Relaxed structures: P2/c InTaO4(110) on R-3 MgTiO3(10-14)

1 cell of InTaO4(110) on 1 of MgTiO3(10-14), with [001] along [1-210]; the film is strained by −1.1% and −2.7% in the plane and +2.2% along its normal. The learned potential PET-MAD placed the film on the substrate, for up to three pairs of terminations. DFT then relaxed up to 6 Å on each side of the interface, with the rest of the substrate held and the rest of the film rigid, and the same atoms of each slab alone.

The interface (10 In, 14 Mg, 82 O, 10 Ta and 14 Ti atoms), relaxed in r2SCAN+rVV10:
130
Lattice="5.0446 0 0 0 7.4233 0 0 0 51.84" pbc="T T F"
O 1.511 0.132 6.734
O 4.233 1.174 7.383
O 0.624 4.9 7.408
Ti 0.158 6.671 7.71
Mg 0.089 2.909 7.852
Ti 2.603 0.723 8.031
Mg 2.415 4.56 8.296
O 3.389 6.304 8.348
O 1.931 2.525 8.406
O 1.003 7.198 9.232
O 4.057 3.638 9.376
O 3.237 0.958 10.108
O 1.683 4.57 10.178
Ti 2.542 2.631 10.418
Mg 2.542 6.423 10.424
Mg 0.012 0.454 10.869
Ti 0.001 4.191 10.872
O 0.852 2.289 11.135
O 4.348 5.884 11.195
O 3.515 3.225 11.907
O 1.538 7.025 12.089
O 4.203 0.549 12.837
O 0.697 4.377 12.824
Mg 0 2.377 13.139
Ti 0 6.082 13.148
Ti 2.522 0.181 13.569
Mg 2.522 3.886 13.578
O 1.826 1.886 13.893
O 3.364 5.715 13.88
O 0.984 6.661 14.628
O 4.061 3.03 14.797
O 3.219 0.382 15.532
O 1.681 3.977 15.545
Mg 2.522 5.805 15.847
Ti 2.522 2.087 15.856
Ti 0 3.61 16.277
Mg 0 7.314 16.286
O 0.842 1.719 16.588
O 4.348 5.314 16.601
O 3.506 2.666 17.336
O 1.538 6.458 17.505
O 0.697 3.81 18.24
O 4.203 7.405 18.253
Mg 0 1.81 18.555
Ti 0 5.515 18.564
Mg 2.522 3.319 18.994
Ti 2.522 7.038 18.985
O 1.826 1.319 19.309
O 3.364 5.147 19.297
O 0.988 6.086 20.033
O 4.048 2.459 20.229
O 3.22 7.237 20.945
O 1.673 3.41 20.986
Ti 2.529 1.507 21.274
Mg 2.514 5.244 21.28
Ti 5.034 3.07 21.696
Mg 5.043 6.704 21.692
O 0.838 1.124 21.951
O 4.343 4.745 21.997
O 3.488 2.068 22.785
O 1.538 5.899 22.94
O 0.609 3.179 23.667
O 4.215 6.835 23.709
Mg 0.092 1.171 23.823
Ti 0.011 4.963 24.04
Mg 2.428 2.835 24.349
Ti 2.521 6.471 24.456
O 1.827 0.765 24.731
O 3.389 4.582 24.695
O 1.052 5.391 25.429
O 2.169 2.722 26.305
O 3.06 6.721 26.399
Ta 2.195 0.936 26.971
In 2.467 4.707 26.961
O 0.519 0.431 27.391
O 4.284 3.971 27.601
O 3.035 1.213 28.621
O 1.5 5.046 28.8
Ta 4.904 4.074 29.312
In 4.858 0.358 29.36
O 0.622 2.348 29.541
O 3.974 5.923 29.6
O 3.295 3.699 30.431
O 1.561 7.267 30.497
In 2.323 1.882 30.715
Ta 2.372 5.57 30.714
O 0.778 4.576 31.208
O 4.088 0.884 31.383
O 3.093 5.685 32.441
O 1.407 1.983 32.618
Ta 4.841 0.992 33.111
In 4.861 4.691 33.093
O 0.577 6.71 33.331
O 3.907 2.864 33.368
O 3.244 0.647 34.234
O 1.531 4.221 34.273
Ta 2.314 2.517 34.495
In 2.294 6.24 34.511
O 0.7 1.529 34.984
O 4.058 5.245 35.166
O 3.029 2.629 36.231
O 1.342 6.35 36.408
In 4.796 1.636 36.883
Ta 4.777 5.36 36.901
O 0.512 3.655 37.121
O 3.843 7.231 37.158
O 3.179 5.014 38.024
O 1.467 1.166 38.062
In 2.229 3.184 38.301
Ta 2.249 6.884 38.285
O 0.635 5.897 38.774
O 3.993 2.189 38.956
O 3.008 6.983 40.004
O 1.268 3.287 40.187
Ta 4.715 2.3 40.685
In 4.768 5.979 40.67
O 0.483 0.607 40.89
O 3.795 4.17 40.983
O 3.101 1.941 41.775
O 1.437 5.505 41.814
In 2.231 0.079 42.015
Ta 2.173 3.779 42.084
O 0.517 2.845 42.606
O 4.074 6.677 42.724
O 2.753 3.833 43.823
O 1.584 7.326 43.975
Ta 4.907 6.94 44.371
In 4.605 3.219 44.461
O 4.404 1.223 45.064
O 4.922 5.198 45.124

The strained slab of P2/c InTaO4(110) alone (10 In, 40 O and 10 Ta atoms), relaxed in r2SCAN+rVV10:
60
Lattice="5.0446 0 0 0 7.4233 0 0 0 32" pbc="T T F"
O 2.179 2.677 6.556
O 2.702 6.649 6.628
In 2.481 4.657 7.22
Ta 2.201 0.937 7.316
O 0.478 0.551 7.711
O 4.333 4.044 7.862
O 3.02 1.202 8.966
O 1.527 5.032 9.089
Ta 4.915 4.092 9.603
In 4.869 0.372 9.673
O 0.612 2.369 9.87
O 3.99 5.934 9.912
O 3.301 3.705 10.716
O 1.563 7.267 10.811
In 2.326 1.893 11.024
Ta 2.381 5.575 11.011
O 0.783 4.583 11.502
O 4.087 0.886 11.692
O 3.098 5.683 12.743
O 1.411 1.981 12.921
Ta 4.846 0.991 13.413
In 4.865 4.69 13.395
O 0.582 6.709 13.633
O 3.912 2.862 13.671
O 3.249 0.645 14.536
O 1.536 4.22 14.575
Ta 2.319 2.515 14.797
In 2.299 6.238 14.813
O 0.705 1.528 15.286
O 4.062 5.244 15.467
O 3.034 2.628 16.534
O 1.347 6.349 16.71
In 4.801 1.634 17.185
Ta 4.782 5.358 17.203
O 0.517 3.653 17.424
O 3.848 7.23 17.46
O 3.184 5.013 18.326
O 1.472 1.164 18.365
In 2.234 3.182 18.603
Ta 2.254 6.883 18.587
O 0.64 5.895 19.076
O 3.998 2.188 19.258
O 3.013 6.982 20.306
O 1.272 3.285 20.489
Ta 4.72 2.298 20.987
In 4.773 5.977 20.972
O 0.488 0.605 21.192
O 3.8 4.169 21.285
O 3.106 1.939 22.077
O 1.442 5.503 22.116
In 2.236 0.078 22.317
Ta 2.178 3.778 22.386
O 0.522 2.844 22.909
O 4.079 6.675 23.027
O 2.758 3.832 24.125
O 1.589 7.325 24.277
Ta 4.911 6.938 24.674
In 4.61 3.217 24.763
O 4.409 1.221 25.366
O 4.927 5.197 25.426
